Relaxed point defects in In2Si2O7 (C2/m)

Each is one defect in a periodic cell, named by the atoms that it adds and removes. Nearby atoms may have rearranged, and its site needn't be the most stable one. Unless it was free, the lattice is the bulk crystal's, which may come from another functional.

One interstitial In atom (In17O56Si16, charge +1), loosely relaxed in r2SCAN:
89
Lattice="4.5535 0 9.1895 6.6506 8.6334 0.0044 -6.6506 8.6334 -0.0044" pbc="T T T"
In -0.045 2.694 0.046
In -3.431 10.285 0.095
In 3.312 6.889 0.306
O 1.256 1.321 1.026
O 4.766 5.59 1.029
O -1.996 5.674 0.976
O 1.328 7.247 1.042
O 1.373 9.955 0.982
O 4.534 11.649 1.039
O 1.318 15.895 0.968
O -1.998 11.527 1.065
O 0.492 12.811 1.206
O 0.427 4.341 1.296
O -2.951 8.59 1.315
O 3.759 8.655 1.299
Si -2.337 4.37 1.903
Si -5.642 8.583 1.88
Si 1.039 8.642 1.879
Si -2.275 12.879 1.89
O 2.797 4.402 2.187
O -0.538 8.704 2.154
O 6.111 8.537 2.32
O 2.777 13.237 2.455
Si 1.268 4.313 2.694
Si -2.057 8.636 2.663
Si 4.559 8.601 2.717
Si 1.164 12.926 2.661
O -1.461 4.312 3.264
O -4.812 8.568 3.28
O 1.786 8.63 3.312
O -1.539 12.853 3.324
O 0.687 14.311 3.392
O 1.016 2.942 3.548
O -2.227 7.228 3.492
O 4.152 7.212 3.467
O 0.972 5.644 3.59
O -2.366 9.916 3.616
O 4.278 9.94 3.579
O 0.976 11.604 3.589
In 2.484 15.286 4.075
In 5.487 5.939 4.535
In 5.637 11.278 4.518
In 2.282 1.59 4.619
In -0.95 5.916 4.632
In 2.275 6.974 4.615
In 2.289 10.275 4.59
In -1.048 11.245 4.625
O 3.635 2.924 5.647
O 3.558 5.602 5.574
O 0.304 7.296 5.604
O 0.299 9.962 5.625
O 6.895 10.001 5.619
O 3.694 11.501 5.569
O 3.792 14.153 5.567
O 6.029 7.495 5.823
O 6.095 4.31 5.886
O 2.841 8.629 5.872
O 6.179 12.87 5.866
O 9.428 8.705 5.967
Si 3.409 12.835 6.441
Si 3.335 4.282 6.499
In 8.099 6.767 6.497
Si 0.003 8.62 6.508
Si 6.298 8.871 6.615
O 1.823 12.782 6.841
O 1.824 4.261 7.037
O -1.518 8.619 7.038
O 4.948 9.323 7.348
Si 0.253 12.844 7.282
Si 6.889 12.89 7.316
Si 10.216 8.672 7.364
Si 3.39 8.788 7.386
O 7.363 8.507 7.83
O 4.211 4.356 7.879
O 0.867 8.589 7.872
O 4.162 12.875 7.87
O 6.773 5.651 8.117
O -0.099 5.621 8.157
O 3.285 7.387 8.215
O 2.907 10.125 8.178
O -0.142 11.581 8.207
O 6.557 11.554 8.178
O 3.153 15.901 8.162
O 3.225 1.33 8.294
In 4.525 11.164 9.111
In 4.525 5.998 9.18
In 1.218 6.952 9.156
In 7.871 10.271 9.166
In 4.584 14.538 9.155

One interstitial In atom (In17O56Si16, charge +2, atomic moments summing to 0.8 μB), loosely relaxed in r2SCAN:
89
Lattice="4.5535 0 9.1895 6.6506 8.6334 0.0044 -6.6506 8.6334 -0.0044" pbc="T T T"
In -0.053 5.983 0.001
In -0.041 2.685 0.054
In -3.396 10.281 0.067
In 3.254 6.898 0.337
O 1.274 1.317 1.003
O 4.735 5.608 1.025
O -2.012 5.672 0.988
O 1.4 9.96 0.967
O -2.002 11.542 1.049
O 1.322 15.877 1.002
O 1.282 7.257 1.057
O 4.527 11.637 1.055
O 0.483 12.835 1.234
O 0.41 4.331 1.31
O -2.96 8.59 1.32
O 3.751 8.652 1.316
Si -2.335 4.364 1.91
Si -5.647 8.597 1.868
Si 1.032 8.667 1.878
Si -2.286 12.89 1.888
O -0.542 8.834 2.129
O 2.789 4.391 2.209
O 6.108 8.558 2.305
O 2.77 13.276 2.468
Si 1.257 4.299 2.705
Si 4.562 8.608 2.727
Si -2.044 8.672 2.651
Si 1.156 12.912 2.688
O -1.492 4.319 3.294
O -4.823 8.558 3.278
O 1.773 8.619 3.312
O -1.52 12.861 3.31
O 4.169 7.229 3.507
O -2.177 7.25 3.473
O 0.71 14.28 3.485
O 0.988 2.928 3.555
O 0.963 5.626 3.611
O -2.394 9.923 3.626
O 4.287 9.938 3.611
O 0.975 11.575 3.578
In 2.532 15.267 3.866
In 5.634 11.278 4.547
In 2.273 1.575 4.622
In -0.947 5.931 4.629
In 5.473 5.929 4.559
In 2.267 6.96 4.615
In 2.286 10.259 4.591
In -1.06 11.245 4.621
O 3.615 2.909 5.648
O 3.566 5.604 5.592
O 0.297 7.298 5.614
O 0.303 9.976 5.62
O 6.93 10.017 5.648
O 3.645 11.536 5.574
O 3.685 14.239 5.589
O 6.396 7.41 5.731
O 6.066 4.301 5.897
O 2.803 8.61 5.871
O 6.08 12.903 5.891
O 9.406 8.607 5.956
Si 3.313 4.271 6.498
In 8.317 6.714 6.53
Si 0.006 8.635 6.5
Si 3.392 12.858 6.451
Si 6.412 8.797 6.586
O 1.79 12.964 6.834
O 1.781 4.258 6.983
O -1.526 8.662 7.005
O 4.995 9.109 7.236
Si 6.855 4.249 7.306
Si 6.857 12.897 7.318
Si 3.413 8.735 7.365
Si 10.221 8.681 7.359
O 4.178 4.333 7.888
O 7.423 8.491 7.854
O 0.849 8.606 7.878
O 4.127 12.892 7.882
O 6.716 5.693 8.114
O 3.173 15.887 8.138
O -0.115 5.625 8.167
O 3.244 7.347 8.208
O 2.989 10.083 8.176
O -0.111 11.602 8.219
O 6.53 11.552 8.171
O 3.208 1.345 8.263
In 1.215 6.951 9.141
In 4.527 11.185 9.146
In 7.866 10.275 9.163
In 4.576 14.537 9.177

O in place of one Si atom (In16O57Si15, charge +2), loosely relaxed in r2SCAN:
88
Lattice="4.5535 0 9.1895 6.6506 8.6334 0.0044 -6.6506 8.6334 -0.0044" pbc="T T T"
In 0.02 5.915 -0.001
In 0.022 11.34 -0.001
In -0.051 2.581 0.056
In -0.056 14.668 0.054
O -1.953 5.63 1.008
O 4.622 5.684 1.018
O 1.374 7.29 0.971
O 1.375 9.964 0.97
O -1.95 11.62 1.009
O 4.628 11.567 1.019
O 1.415 1.208 1.085
O 1.411 16.048 1.102
O 3.88 8.626 1.197
O 0.441 4.258 1.309
O -2.651 8.626 1.259
O 0.44 12.998 1.309
O 5.32 8.625 1.709
O -5.601 8.62 1.841
Si -2.287 4.293 1.897
Si 1.098 8.627 1.857
Si -2.287 12.957 1.896
O 2.807 4.282 2.312
O 2.807 12.962 2.311
O -0.35 8.629 2.57
Si 1.25 4.319 2.716
Si -1.984 8.627 2.733
Si 1.249 12.934 2.717
Si 4.052 8.627 2.916
O -4.854 8.627 3.077
O 2.209 8.627 3.126
O -1.48 4.305 3.308
O -1.48 12.951 3.308
O 0.933 2.99 3.609
O 0.953 5.69 3.566
O -2.399 7.289 3.577
O -2.401 9.966 3.576
O 0.949 11.562 3.564
O 0.937 14.264 3.609
O 4.211 7.229 3.699
O 4.21 10.025 3.697
In 2.274 1.708 4.554
In -1.068 5.985 4.586
In -1.07 11.268 4.586
In 2.278 15.545 4.556
In 5.611 5.929 4.661
In 2.258 6.877 4.73
In 2.256 10.377 4.728
In 5.608 11.326 4.661
O 3.563 2.972 5.615
O 0.293 7.283 5.604
O 6.974 7.275 5.568
O 0.292 9.968 5.602
O 6.973 9.981 5.569
O 3.568 14.285 5.615
O 3.652 5.636 5.688
O 3.648 11.618 5.687
O 9.353 8.627 5.8
O 6.074 4.22 5.922
O 2.687 8.628 5.909
O 6.074 13.032 5.923
Si 6.662 8.628 6.427
Si 3.302 4.289 6.542
Si -0.012 8.626 6.492
Si 3.302 12.967 6.541
O -1.584 8.627 6.848
O 5.097 8.628 6.785
O 1.757 4.422 7.011
O 1.758 12.847 7.012
Si 10.153 8.627 7.232
Si 3.575 8.627 7.281
Si 6.826 4.203 7.358
Si 6.825 13.055 7.36
O 4.148 4.227 7.921
O 0.785 8.626 7.91
O 7.443 8.626 7.859
O 4.15 13.023 7.919
O 3.199 1.338 8.12
O 3.2 15.916 8.121
O 6.51 5.586 8.174
O 3.296 7.279 8.167
O 3.296 9.973 8.168
O 6.516 11.672 8.177
O -0.125 5.751 8.29
O -0.12 11.507 8.287
In 7.875 6.884 9.042
In 7.877 10.369 9.043
In 1.367 6.99 9.169
In 1.364 10.263 9.172

O in place of one Si atom (In16O57Si15, charge -2), loosely relaxed in r2SCAN:
88
Lattice="4.5535 0 9.1895 6.6506 8.6334 0.0044 -6.6506 8.6334 -0.0044" pbc="T T T"
In 3.353 6.99 0.047
In 3.385 10.271 0.036
In 0.013 11.254 0.02
In 0.102 2.594 0.06
In -3.407 10.305 0.098
O -2.018 5.642 0.981
O 4.73 5.698 1.002
O 1.347 7.303 0.968
O 1.387 9.952 1.024
O -1.976 11.633 1.009
O 4.684 11.616 0.969
O 1.559 1.849 1.224
O -2.808 8.56 1.233
O 1.487 15.581 1.184
O 0.38 4.399 1.312
O 4.047 8.635 1.315
O 0.412 12.917 1.306
Si -2.304 4.297 1.867
Si 1.027 8.612 1.896
Si -2.279 12.984 1.855
O 0.948 16.609 2.117
O 2.803 4.51 2.184
O -0.525 8.683 2.292
O 2.781 12.892 2.288
Si 1.27 4.372 2.662
Si -2.093 8.574 2.674
Si 1.224 12.902 2.708
Si 4.58 8.879 2.861
O -4.715 8.262 3.12
O 6.052 9.436 3.152
O -1.506 4.287 3.281
O 1.79 8.556 3.309
O -1.545 12.981 3.298
O 3.791 10.203 3.446
O 0.944 5.73 3.539
O -2.469 9.935 3.518
O -2.302 7.256 3.609
O 0.834 11.559 3.558
O 1.027 3.136 3.681
O 4.308 7.439 3.663
O 0.94 14.193 3.659
In 2.153 1.539 4.334
In 5.589 11.139 4.426
In -0.983 5.91 4.589
In 5.601 6.028 4.572
In 2.306 6.973 4.603
In -1.156 11.292 4.59
In 2.137 10.305 4.652
In 2.301 15.473 4.653
O 3.542 2.927 5.542
O 3.606 5.628 5.58
O 0.329 7.234 5.637
O 6.949 7.29 5.63
O 0.188 9.921 5.553
O 3.699 14.25 5.604
O 7.01 10.022 5.665
O 3.6 11.538 5.657
O 6.023 4.356 5.845
O 9.338 8.612 5.828
O 2.699 8.645 5.927
O 6.026 12.855 5.883
Si 3.303 4.261 6.454
Si -0.038 8.586 6.476
Si 6.679 8.659 6.486
Si 3.348 12.909 6.475
O -1.607 8.526 6.812
O 1.767 13.055 6.777
O 1.753 4.354 6.905
O 5.105 8.677 6.883
Si 6.868 4.33 7.235
Si 10.145 8.623 7.249
Si 3.546 8.65 7.31
Si 6.838 12.91 7.285
O 4.131 4.254 7.859
O 0.728 8.63 7.902
O 7.466 8.627 7.918
O 4.097 12.917 7.914
O -0.042 11.569 7.987
O 3.265 1.33 8.144
O -0.133 5.649 8.146
O 3.258 7.269 8.144
O 3.212 15.897 8.128
O 6.585 5.645 8.182
O 3.23 9.95 8.235
O 6.573 11.599 8.226
In 4.569 5.94 9.131
In 1.251 6.966 9.145
In 4.559 14.595 9.165

O in place of one Si atom (In16O57Si15, charge -4), loosely relaxed in r2SCAN:
88
Lattice="4.5535 0 9.1895 6.6506 8.6334 0.0044 -6.6506 8.6334 -0.0044" pbc="T T T"
In -0.044 5.931 0.004
In -0.056 11.242 0.044
In 3.308 6.954 0.098
In 3.313 10.233 0.077
In 0.055 2.487 0.222
In -3.615 10.212 0.289
O -5.382 7.567 0.457
O -5.547 9.034 0.653
O -2.091 5.634 0.986
O 4.764 5.7 0.977
O 1.268 7.328 0.959
O -2.045 11.639 0.989
O 4.622 11.585 1.002
O 1.293 9.954 1.091
O -2.757 8.548 1.192
O 4.001 8.606 1.324
O 0.419 12.969 1.288
O 0.242 4.404 1.367
O 1.721 2.568 1.631
Si -2.322 4.292 1.883
Si 0.867 8.595 1.936
Si -2.265 13.006 1.855
O 2.856 4.71 2.246
O -0.665 8.613 2.344
O 2.76 12.921 2.281
Si 1.361 4.07 2.543
Si 1.211 12.952 2.708
Si -2.363 8.544 2.798
Si 4.628 8.818 2.838
O 6.122 9.357 3.021
O -4.158 8.486 3.245
O -1.573 4.198 3.313
O 1.742 8.535 3.297
O -1.49 12.989 3.287
O 0.976 5.571 3.515
O 3.864 10.118 3.495
O 4.347 7.382 3.629
O -2.329 10.035 3.553
O 0.882 11.629 3.602
O 0.946 14.309 3.571
O -2.205 7.133 3.66
O 1.04 3.147 3.897
In 2.244 1.553 4.44
In 5.639 11.073 4.411
In -0.886 5.81 4.544
In 2.286 6.872 4.506
In 5.629 6.014 4.608
In 2.161 10.252 4.645
In -1.095 11.3 4.602
In 2.372 15.57 4.608
O 3.607 2.915 5.606
O 3.624 5.598 5.594
O 7.034 7.232 5.646
O 0.228 9.923 5.551
O 3.584 14.194 5.632
O 0.319 7.216 5.654
O 6.937 9.944 5.698
O 3.583 11.499 5.656
O 6.061 4.327 5.902
O 2.742 8.556 5.852
O 6.003 12.811 5.916
O 9.337 8.664 5.951
Si 3.321 4.248 6.495
Si -0.009 8.589 6.476
Si 6.667 8.573 6.513
Si 3.298 12.85 6.497
O 5.091 8.423 6.828
O 1.754 4.263 6.902
O -1.572 8.59 6.881
O 1.738 12.842 6.94
Si 6.824 4.23 7.343
Si 3.533 8.573 7.272
Si 10.174 8.65 7.329
Si 6.841 12.841 7.299
O 0.894 8.691 7.806
O 4.123 4.251 7.904
O 4.103 12.897 7.912
O 7.389 8.585 7.974
O 3.211 7.204 8.12
O -0.184 11.474 8.103
O 3.156 15.912 8.131
O 3.222 1.354 8.213
O -0.09 5.549 8.194
O 3.33 9.897 8.168
O 6.546 11.528 8.23
O 6.578 5.565 8.263
In 1.221 6.993 9.096
In 4.546 14.631 9.088

O in place of one Si atom (In16O57Si15, charge +1, atomic moments summing to 0.9 μB), loosely relaxed in r2SCAN:
88
Lattice="4.5535 0 9.1895 6.6506 8.6334 0.0044 -6.6506 8.6334 -0.0044" pbc="T T T"
In 0.028 2.576 0.048
In -3.24 6.992 0.019
In -0.005 11.319 0.005
In -3.311 10.292 0.059
In -0.027 14.671 0.078
O 1.378 7.299 0.95
O -1.977 5.622 0.997
O 4.639 5.697 1.009
O 1.38 9.969 0.961
O -1.969 11.638 1.002
O 4.653 11.566 1.005
O 1.52 1.663 1.158
O 3.876 8.633 1.199
O 0.425 4.324 1.314
O -2.668 8.614 1.272
O 0.437 12.966 1.318
O 1.476 15.804 1.271
O 5.327 8.606 1.721
Si 1.112 8.63 1.844
Si -2.285 4.281 1.885
Si -2.295 12.972 1.884
O 1.067 16.982 1.972
O 2.802 4.347 2.3
O 2.809 12.909 2.309
O -0.34 8.633 2.549
Si 1.247 4.346 2.709
Si -1.973 8.612 2.725
Si 1.253 12.902 2.72
Si 4.049 8.63 2.908
O 2.215 8.625 3.116
O -4.903 8.457 3.206
O -1.484 4.303 3.3
O -1.489 12.949 3.293
O 0.951 5.72 3.566
O -2.353 7.282 3.584
O -2.392 9.958 3.559
O 0.938 11.529 3.561
O 0.946 3.049 3.655
O 4.208 7.245 3.714
O 4.207 10.025 3.699
O 0.948 14.2 3.656
In 2.261 1.65 4.468
In 5.608 5.935 4.624
In -1.033 5.987 4.575
In -1.081 11.264 4.586
In 5.613 11.325 4.64
In 2.285 15.514 4.587
In 2.262 6.884 4.746
In 2.255 10.375 4.731
O 6.95 9.957 5.54
O 3.554 2.936 5.592
O 0.314 7.275 5.632
O 6.939 7.254 5.606
O 0.292 9.952 5.589
O 3.652 14.316 5.614
O 3.638 5.609 5.675
O 3.641 11.639 5.684
O 9.339 8.62 5.809
O 6.049 4.256 5.87
O 2.684 8.638 5.922
O 6.059 13.016 5.919
Si 6.64 8.627 6.433
Si 3.303 4.251 6.524
Si -0.011 8.626 6.506
Si 3.334 13.004 6.527
O -1.592 8.625 6.813
O 5.082 8.663 6.837
O 1.763 13.031 6.887
O 1.754 4.374 6.986
Si 10.151 8.634 7.228
Si 6.848 4.271 7.278
Si 3.547 8.644 7.312
Si 6.828 13.034 7.345
O 4.138 4.218 7.912
O 0.744 8.625 7.942
O 7.448 8.641 7.853
O 4.126 13.019 7.937
O 3.212 1.342 8.117
O 6.499 5.622 8.141
O -0.059 11.554 8.119
O 3.216 15.922 8.127
O 3.264 7.28 8.169
O 3.241 9.979 8.196
O 6.505 11.656 8.167
O -0.125 5.728 8.261
In 7.884 6.895 9.03
In 7.902 10.378 9.036
In 4.56 5.924 9.172

O in place of one Si atom (In16O57Si15, charge -1, atomic moments summing to 0.9 μB), loosely relaxed in r2SCAN:
88
Lattice="4.5535 0 9.1895 6.6506 8.6334 0.0044 -6.6506 8.6334 -0.0044" pbc="T T T"
In 0.023 2.608 -0.001
In -3.344 10.28 0.026
In 3.353 10.261 0.042
In 0.021 11.26 0.012
In 3.349 6.986 0.064
O -1.982 5.645 0.994
O 4.716 5.678 1.006
O 1.342 7.294 0.998
O 1.364 9.946 1.026
O -1.974 11.608 1.006
O 4.661 11.62 0.958
O 1.476 1.625 1.083
O -2.822 8.575 1.233
O 1.484 15.711 1.174
O 0.42 4.321 1.291
O 4.034 8.634 1.31
O 0.423 12.94 1.3
Si -2.302 4.298 1.872
Si 1.009 8.612 1.909
Si -2.278 12.962 1.86
O 1.087 16.854 1.973
O 2.801 4.418 2.191
O -0.544 8.67 2.305
O 2.786 12.943 2.298
Si 1.267 4.345 2.676
Si -2.113 8.584 2.684
Si 1.226 12.925 2.71
Si 4.558 8.858 2.862
O -4.701 8.356 3.082
O 6.039 9.38 3.168
O -1.482 4.271 3.271
O 1.775 8.569 3.319
O -1.537 12.975 3.3
O 3.794 10.201 3.438
O 0.942 5.697 3.539
O -2.468 9.942 3.548
O 1.029 3.065 3.637
O -2.345 7.252 3.603
O 0.853 11.591 3.572
O 0.92 14.248 3.616
O 4.276 7.415 3.652
In 5.598 11.117 4.422
In 2.208 1.599 4.482
In -1.008 5.901 4.589
In 5.587 6.03 4.585
In 2.287 6.973 4.596
In -1.131 11.302 4.591
In 2.294 15.481 4.624
In 2.145 10.311 4.657
O 3.558 2.945 5.578
O 3.603 5.641 5.582
O 0.303 7.239 5.616
O 6.964 7.29 5.615
O 0.197 9.94 5.578
O 3.674 14.242 5.597
O 7.026 10.026 5.687
O 3.616 11.529 5.656
O 9.347 8.59 5.831
O 6.026 4.348 5.872
O 2.69 8.635 5.924
O 6.035 12.863 5.885
Si 3.298 4.293 6.468
Si -0.039 8.586 6.47
Si 6.684 8.648 6.487
Si 3.347 12.897 6.474
O -1.603 8.549 6.835
O 1.767 13.004 6.804
O 1.75 4.377 6.922
O 5.105 8.664 6.851
Si 6.869 4.333 7.264
Si 3.555 8.638 7.293
Si 10.147 8.609 7.259
Si 6.831 12.921 7.294
O 4.129 4.278 7.868
O 0.743 8.612 7.892
O 7.457 8.611 7.923
O 4.105 12.919 7.909
O 3.23 1.327 8.127
O 3.278 7.266 8.148
O -0.056 11.597 8.085
O 3.216 15.896 8.146
O -0.134 5.658 8.177
O 6.586 5.657 8.191
O 3.241 9.943 8.219
O 6.57 11.606 8.231
In 1.298 6.952 9.126
In 4.589 5.94 9.163
In 4.549 14.593 9.163

O in place of one Si atom (In16O57Si15, charge -3, atomic moments summing to 0.9 μB), loosely relaxed in r2SCAN:
88
Lattice="4.5535 0 9.1895 6.6506 8.6334 0.0044 -6.6506 8.6334 -0.0044" pbc="T T T"
In -0.031 11.22 0.037
In 0.029 2.654 0.121
In 3.315 6.963 0.098
In 3.32 10.24 0.092
In -3.51 10.29 0.229
O -5.671 8.674 0.642
O 1.256 16.008 0.778
O -2.057 5.652 0.99
O 4.748 5.692 0.996
O 1.285 7.333 0.968
O -2.004 11.642 0.997
O 4.621 11.613 0.979
O 1.298 9.949 1.085
O -2.841 8.571 1.198
O 4.004 8.605 1.316
O 0.415 12.944 1.297
O 0.25 4.443 1.355
O 1.635 2.467 1.491
Si -2.316 4.306 1.881
Si 0.854 8.599 1.936
Si -2.256 12.993 1.872
O 2.846 4.616 2.215
O -0.69 8.615 2.304
O 2.762 12.96 2.265
Si 1.338 4.076 2.535
Si 1.218 12.958 2.712
Si -2.383 8.56 2.797
Si 4.627 8.801 2.831
O 6.132 9.293 3.036
O -1.558 4.194 3.304
O -4.173 8.507 3.269
O 1.72 8.54 3.302
O -1.497 12.992 3.304
O 0.987 5.55 3.516
O 3.872 10.116 3.47
O 4.314 7.374 3.626
O -2.328 10.049 3.555
O 0.899 11.637 3.613
O 0.942 14.318 3.57
O -2.214 7.148 3.66
O 1.039 3.092 3.824
In 5.645 11.06 4.399
In 2.263 1.558 4.485
In -0.892 5.817 4.535
In 2.279 6.881 4.509
In 5.628 6.032 4.597
In 2.165 10.253 4.628
In -1.086 11.309 4.609
In 2.37 15.569 4.616
O 3.599 2.934 5.627
O 3.624 5.626 5.59
O 0.222 9.91 5.563
O 3.609 11.482 5.636
O 3.601 14.191 5.622
O 0.337 7.204 5.65
O 7.001 7.26 5.658
O 6.974 9.976 5.699
O 6.061 4.35 5.889
O 2.713 8.578 5.875
O 6.022 12.822 5.905
O 9.347 8.647 5.98
Si 3.313 4.284 6.484
Si -0.007 8.571 6.475
Si 6.673 8.612 6.517
Si 3.313 12.835 6.463
O 1.758 4.33 6.929
O -1.561 8.533 6.904
O 5.091 8.565 6.86
O 1.756 12.844 6.911
Si 6.846 4.247 7.312
Si 3.525 8.62 7.276
Si 10.19 8.634 7.349
Si 6.838 12.872 7.298
O 4.13 4.304 7.892
O 0.806 8.661 7.875
O 4.111 12.851 7.886
O 7.411 8.604 7.973
O -0.166 11.471 8.042
O 3.233 7.241 8.12
O 3.287 1.341 8.242
O -0.119 5.599 8.184
O 3.245 9.925 8.197
O 6.565 11.559 8.239
O 3.183 15.903 8.169
O 6.599 5.566 8.259
In 1.271 6.97 9.097
In 4.506 14.54 9.08
In 4.539 5.978 9.185

O in place of one In atom (In15O57Si16, charge +1, atomic moments summing to 1.7 μB), loosely relaxed in r2SCAN:
88
Lattice="4.5535 0 9.1895 6.6506 8.6334 0.0044 -6.6506 8.6334 -0.0044" pbc="T T T"
In 3.308 6.99 0.009
In -3.329 10.29 0.043
In -0.057 11.302 0.024
In 0.024 5.956 0.063
In 3.175 10.312 0.113
O -1.986 5.602 0.919
O 1.383 1.265 1.04
O 4.644 5.659 0.971
O 1.369 7.281 1.034
O 1.332 15.923 0.975
O 1.255 9.961 1.061
O -1.962 11.586 1.067
O 4.438 11.567 1.075
O 0.365 4.331 1.344
O -2.834 8.584 1.27
O 3.771 8.629 1.327
O 0.465 12.979 1.301
Si -2.323 4.315 1.875
Si -5.638 8.572 1.923
Si 1.034 8.601 1.94
Si -2.311 12.958 1.872
O 2.753 4.316 2.201
O -0.504 8.494 2.381
O 6.125 8.55 2.383
O 2.816 13.128 2.435
Si 1.23 4.302 2.727
Si -2.08 8.567 2.704
Si 1.236 12.993 2.728
Si 4.556 8.61 2.751
O -1.411 4.329 3.235
O -4.792 8.536 3.302
O 1.873 8.633 3.327
O -1.555 12.98 3.31
O 0.946 2.932 3.561
O -2.411 7.222 3.56
O 4.243 7.262 3.644
O -2.362 9.925 3.566
O 4.277 9.958 3.637
O 0.946 11.627 3.573
O 0.874 14.315 3.62
O 0.998 5.625 3.664
In 2.254 1.577 4.509
In -1.03 11.273 4.534
In -1.008 5.996 4.581
In 2.29 10.312 4.613
In 5.604 11.287 4.585
In 2.283 15.531 4.629
In 5.596 5.974 4.65
In 2.285 6.984 4.656
O 3.544 2.926 5.444
O 0.274 7.32 5.622
O 0.333 9.997 5.566
O 6.947 9.971 5.591
O 3.574 11.684 5.58
O 3.753 14.389 5.645
O 3.588 5.614 5.739
O 6.946 7.287 5.653
O 5.943 4.279 5.944
O 2.77 8.633 5.925
O 9.381 8.614 5.886
O 6.042 12.929 5.885
Si 3.204 4.181 6.366
Si 0.017 8.687 6.483
Si 6.667 8.651 6.507
Si 3.309 13.038 6.451
O 1.725 13.328 6.648
O -1.546 8.824 6.888
O 1.726 4.213 6.957
O 5.135 8.647 6.992
Si 3.568 0.047 7.244
Si 6.911 4.353 7.269
Si 3.563 8.617 7.345
Si 6.795 12.91 7.317
O 4.061 3.848 7.85
O 3.082 1.648 7.895
O 0.808 8.623 7.893
O 7.538 8.693 7.9
O 4.006 12.971 7.914
O 0.258 11.647 8.098
O -0.123 5.639 8.17
O 6.461 5.662 8.181
O 3.273 7.23 8.179
O 3.231 9.941 8.228
O 6.437 11.577 8.185
O 3.291 16.117 8.287
O 4.129 2.525 8.391
In 1.242 6.955 9.149
In 4.539 14.617 9.179

O in place of one In atom (In15O57Si16, charge -1), loosely relaxed in r2SCAN:
88
Lattice="4.5535 0 9.1895 6.6506 8.6334 0.0044 -6.6506 8.6334 -0.0044" pbc="T T T"
In 3.3 6.987 0.008
In -0.073 11.288 0.016
In -0.015 14.628 0.009
In 0.009 5.857 0.081
In -3.412 10.283 0.095
In 3.223 10.32 0.105
O -2.022 5.608 0.951
O 4.639 5.65 0.982
O 1.353 7.287 1.007
O 1.262 9.964 1.046
O 1.333 15.911 0.977
O 1.463 1.343 1.131
O -1.971 11.578 1.075
O 4.357 11.564 1.173
O 0.373 4.342 1.343
O -2.781 8.566 1.265
O 3.771 8.619 1.335
O 0.47 12.956 1.299
Si -2.353 4.326 1.919
Si -5.599 8.633 1.869
Si 1.044 8.602 1.921
Si -2.309 12.947 1.89
O 2.789 4.321 2.296
O 6.146 8.566 2.346
O -0.477 8.52 2.423
O 2.784 13.234 2.469
Si 1.217 4.31 2.684
Si -2.062 8.57 2.706
Si 4.591 8.607 2.742
Si 1.22 13.006 2.741
O -1.499 4.333 3.31
O -4.794 8.517 3.297
O 1.893 8.629 3.31
O -1.5 12.963 3.303
O 0.94 2.996 3.627
O 0.982 5.656 3.635
O -2.393 7.241 3.576
O 4.262 7.251 3.623
O -2.364 9.933 3.556
O 0.966 11.626 3.588
O 0.837 14.319 3.637
O 4.289 9.924 3.669
In 2.237 1.585 4.467
In -0.999 5.988 4.56
In 2.289 6.971 4.635
In 2.295 10.288 4.622
In -1.037 11.267 4.555
In 5.609 11.301 4.558
In 2.28 15.529 4.622
In 5.592 5.969 4.656
O 3.548 2.917 5.44
O 0.315 9.958 5.549
O 0.287 7.293 5.626
O 6.928 9.979 5.592
O 3.547 11.689 5.592
O 3.6 5.612 5.708
O 6.925 7.297 5.656
O 3.78 14.418 5.655
O 5.942 4.274 5.944
O 2.779 8.61 5.929
O 9.368 8.623 5.87
O 5.974 12.925 5.909
Si 3.218 4.179 6.365
Si 3.312 13.064 6.439
Si 0.005 8.656 6.488
Si 6.658 8.66 6.508
O 1.726 13.422 6.566
O 1.692 4.253 6.846
O -1.562 8.751 6.876
O 5.128 8.653 7.004
Si 6.946 4.374 7.238
Si 10.188 8.693 7.252
Si 6.791 12.91 7.302
Si 3.553 8.589 7.366
O 3.934 3.885 7.89
O 0.81 8.604 7.887
O 7.535 8.7 7.896
O 3.958 12.972 7.927
O 3.119 1.58 7.979
O 0.399 11.654 8.015
O 4.314 2.507 8.163
O -0.129 5.626 8.171
O 6.485 5.664 8.164
O 3.283 7.184 8.174
O 6.45 11.575 8.175
O 3.219 9.908 8.253
O 3.257 16.088 8.263
In 1.222 6.948 9.184
